Relaxed point defects in CaAl6 (Cmmm)

Each is one defect in a periodic cell, named by the atoms that it adds and removes. Nearby atoms may have rearranged, and its site needn't be the most stable one. Unless it was free, the lattice is the bulk crystal's, which may come from another functional.

One interstitial H atom (Al12Ca2H), relaxed in r2SCAN with the lattice free:
15
Lattice="4.2681 -0.0364 4.1081 -4.2681 0.0364 4.1081 -6.3363 -7.7873 0" pbc="T T T"
Al -4.209 -6.426 2.033
Al -2.086 -4.832 2.008
Al -4.282 -2.741 2.006
Al -2.132 -1.186 1.99
Ca -6.33 -7.664 4.053
Ca -2.066 -7.747 4.053
Al -4.213 -4.68 4.082
Al 0.032 -4.742 4.066
Al -6.383 -2.87 4.082
Al -2.092 -2.881 4.066
H -8.466 -7.669 4.748
Al -4.196 -6.4 6.098
Al -2.046 -4.846 6.114
Al -4.243 -2.755 6.116
Al -2.12 -1.161 6.141
